Relaxed surfaces of PTe7In4Cu4 (F-43m)

Miller indices refer to the conventional cell with roughly a = 12.2 Å. A slab's termination, or an adsorbate's site, needn't be the most stable one. Unless it was free, the lattice is the bulk crystal's, which may come from another functional.

A (111) slab (16 Cu, 16 In, 4 P and 28 Te atoms), relaxed in r2SCAN with the first 24 atoms held:
64
Lattice="8.6912 0 0 0 15.0536 0 0 0 28.5327" pbc="T T F"
P 4.346 2.509 11.679
P 0 10.036 11.679
Te 0 2.331 11.804
Te 2.327 6.361 11.804
Te 6.365 6.361 11.804
Te 4.346 9.858 11.804
Te 2.019 13.888 11.804
Te 6.672 13.888 11.804
In 4.346 2.509 14.266
In 0 10.036 14.266
Cu 0 2.625 14.381
Cu 2.072 6.214 14.381
Cu 6.619 6.214 14.381
Cu 4.346 10.152 14.381
Cu 2.273 13.741 14.381
Cu 6.418 13.741 14.381
Te 2.019 1.166 15.101
Te 6.672 1.166 15.101
Te 4.346 5.195 15.101
Te 2.327 8.693 15.101
Te 6.365 8.693 15.101
Te 0 12.722 15.101
Te 0 5.018 15.227
Te 4.346 12.545 15.227
Te 2.344 3.577 7.947
Te 6.347 3.577 7.947
Te 0 7.864 7.944
Cu 2.203 1.068 7.993
Cu 6.488 1.068 7.993
In 0 5.082 7.962
Cu 4.346 5.082 7.966
Cu 2.277 8.92 7.983
Cu 6.414 8.92 7.983
Te 2.249 11.392 7.956
Te 6.442 11.392 7.956
Cu 0 12.478 8.008
Te 4.346 14.878 7.955
Te 4.346 7.542 8.11
Te 0 14.989 8.124
In 4.346 0.063 10.725
Cu 4.346 7.531 10.666
In 2.102 11.249 10.728
In 6.589 11.249 10.728
Cu 0 15.049 10.665
In 2.257 3.715 10.841
In 6.434 3.715 10.841
In 0 7.639 10.841
Cu 0 5 17.78
Cu 4.346 12.55 17.791
In 2.243 8.657 17.915
In 6.448 8.657 17.915
In 2.028 1.176 17.98
In 6.663 1.176 17.98
In 4.346 5.108 18
In 0 12.782 17.987
Te 2.315 11.328 18.841
Te 6.376 11.328 18.841
Te 2.02 3.842 18.908
Te 6.672 3.842 18.908
Te 0 7.328 18.939
P 4.346 7.559 18.867
Te 4.346 14.888 18.86
P 0 0.031 18.997
In 4.346 9.638 20.878

A (111) slab (8 Cu, 8 In, 2 P and 14 Te atoms), relaxed in r2SCAN with the first 16 atoms held:
32
Lattice="8.6912 0 0 -4.3456 7.5268 0 0 0 26.0707" pbc="T T F"
Cu 0 0 10.669
In 4.346 0.069 10.816
In 2.233 3.729 10.816
In 6.458 3.729 10.816
P 4.346 2.509 11.679
Te 0 2.331 11.804
Te -2.327 6.361 11.804
Te 2.327 6.361 11.804
In 4.346 2.509 14.266
Cu 0 2.625 14.381
Cu -2.072 6.214 14.381
Cu 2.072 6.214 14.381
Te 2.019 1.166 15.101
Te 6.672 1.166 15.101
Te 4.346 5.195 15.101
Te 0 5.018 15.227
In 0 5.018 6.209
Te 4.346 0.015 8.006
Cu 2.168 1.251 7.958
Cu 6.524 1.251 7.958
Te 2.186 3.756 8.006
Te 6.505 3.756 8.006
Cu 4.346 5.024 7.958
Te 0 0 8.13
Cu 0 5.018 17.793
In 2.01 1.16 17.977
In 6.681 1.16 17.977
In 4.346 5.206 17.977
Te -2.033 3.844 18.834
Te 2.033 3.844 18.834
Te 0 7.366 18.834
P 0 0 18.976

A (110) slab (12 Cu, 12 In, 3 P and 21 Te atoms), relaxed in r2SCAN with the first 16 atoms held:
48
Lattice="8.6912 0 0 0 12.2912 0 0 0 25.3578" pbc="T T F"
Te 2.019 3.073 11.516
Te 6.672 3.073 11.516
In 4.346 4.652 11.609
Cu 4.346 10.826 11.569
In 0 10.797 11.729
Cu 0 4.68 11.77
Te 2.327 9.218 11.823
Te 6.365 9.218 11.823
P 0 0 13.842
In 2.113 1.494 13.842
In 6.579 1.494 13.842
Te 0 6.146 13.842
Te 4.346 6.363 13.842
Cu 2.072 7.611 13.842
Cu 6.619 7.611 13.842
Te 4.346 12.074 13.842
Te 2.045 2.879 7.098
Te 6.647 2.879 7.098
Te 2.369 9.16 7.089
Te 6.323 9.16 7.089
In 4.346 4.118 7.844
Cu 0 4.084 7.857
In 0 10.362 7.857
Cu 4.346 10.462 8.013
Cu 2.279 1.608 9.324
Cu 6.412 1.608 9.324
Te 0 0.286 9.51
Te 0 5.943 9.524
P 4.346 6.106 9.484
In 2.261 7.623 9.473
In 6.431 7.623 9.473
Te 4.346 0.093 9.573
Te 2.315 9.351 15.79
Te 6.376 9.351 15.79
Cu 0 4.829 16.036
In 4.346 4.58 16.057
In 0 10.971 16.086
Te 1.962 3.088 16.169
Te 6.729 3.088 16.169
Cu 4.346 10.948 16.184
In 2.304 7.229 17.518
In 6.387 7.229 17.518
Cu 2.13 1.091 17.705
Cu 6.561 1.091 17.705
Te 4.346 0.13 18.196
P 4.346 5.954 18.233
Te 0 5.97 18.422
Te 0 0.027 18.479

A (331) slab (16 Cu, 16 In, 4 P and 28 Te atoms), relaxed in r2SCAN with the first 27 atoms held:
64
Lattice="8.6912 0 0 4.3456 18.9421 0 0 0 24.7797" pbc="T T F"
Cu 8.691 16.044 10.14
Te 6.672 14.421 10.261
Te 10.71 14.421 10.261
P 4.346 4.985 10.411
Te 8.691 4.773 10.46
Cu 4.346 10.016 11.354
Cu 2.273 0.429 11.484
Cu 6.418 0.429 11.484
In 8.691 10.025 11.517
Te 8.691 17.945 11.82
Te 4.346 18.157 11.771
Te 2.327 8.509 11.97
Te 6.365 8.509 11.97
In 4.346 4.015 12.81
In 6.579 13.417 12.888
In 10.804 13.417 12.888
Cu 8.691 4.08 12.959
Te 2.019 2.457 13.081
Te 6.672 2.457 13.081
P 8.691 11.963 13.23
Te 4.346 11.752 13.28
Cu 8.691 16.994 14.174
Cu 2.072 7.408 14.304
Cu 6.619 7.408 14.304
In 4.346 17.003 14.337
Te 8.691 5.982 14.64
Te 4.346 6.193 14.59
Te 2.346 7.178 7.325
Te 6.345 7.178 7.325
Te 8.691 16.651 7.506
P 4.346 16.786 7.541
In 8.691 8.534 7.803
In 4.346 3.699 7.881
Cu 4.346 8.605 7.891
In 6.398 18.164 8.002
In 10.985 18.164 8.002
Te 8.691 11.12 8.832
Te 4.346 10.858 8.934
Te 2.307 1.674 9.145
Te 6.384 1.674 9.145
Cu 6.428 12.15 9.235
Cu 10.955 12.15 9.235
Cu 8.691 2.548 9.253
In 4.346 15.974 9.969
In 2.291 6.414 10.091
In 6.401 6.414 10.091
Te 6.691 15.477 14.771
Te 10.691 15.477 14.771
In 8.691 10.842 15.611
In 2.008 1.224 15.683
In 6.683 1.224 15.683
Cu 4.346 10.733 15.674
Te 2.273 9.255 16.065
Te 6.418 9.255 16.065
P 4.346 18.718 16.202
Te 8.691 18.671 16.164
Cu 8.691 4.412 16.542
Cu 6.564 13.735 16.588
Cu 10.818 13.735 16.588
In 4.346 4.33 16.668
Te 4.346 12.789 17.114
Te 8.691 12.872 17.553
Te 1.99 3.326 17.655
Te 6.701 3.326 17.655

A (100) slab (8 Cu, 8 In, 2 P and 14 Te atoms), relaxed in r2SCAN with the first 12 atoms held:
32
Lattice="8.6912 0 0 0 8.6912 0 0 0 26.6599" pbc="T T F"
Te 2.327 2.019 11.737
Te 6.365 2.019 11.737
Te 2.327 6.672 11.737
Te 6.365 6.672 11.737
Cu 2.072 0 13.344
Cu 6.619 0 13.344
In 2.233 4.346 13.316
In 6.458 4.346 13.316
Te 4.346 0 14.592
Te 0 0 14.81
P 4.346 4.346 14.81
Te 0 4.346 15.027
Te 8.363 4.346 8.459
P 0.106 0 8.605
Te 5.122 0 8.584
Te 3.683 4.346 8.68
In 2.53 0 8.78
Cu 6.016 4.346 9.303
Cu 4.372 2.213 9.982
Cu 4.372 6.479 9.982
In 8.675 2.092 10.121
In 8.675 6.599 10.121
In 4.257 2.246 16.347
In 4.257 6.445 16.347
Cu 0.119 2.19 16.453
Cu 0.119 6.501 16.453
In 7.484 0 17.428
Cu 1.315 4.346 17.423
Te 6.553 2.48 18.038
Te 6.553 6.211 18.038
Te 2.077 2.064 18.097
Te 2.077 6.627 18.097
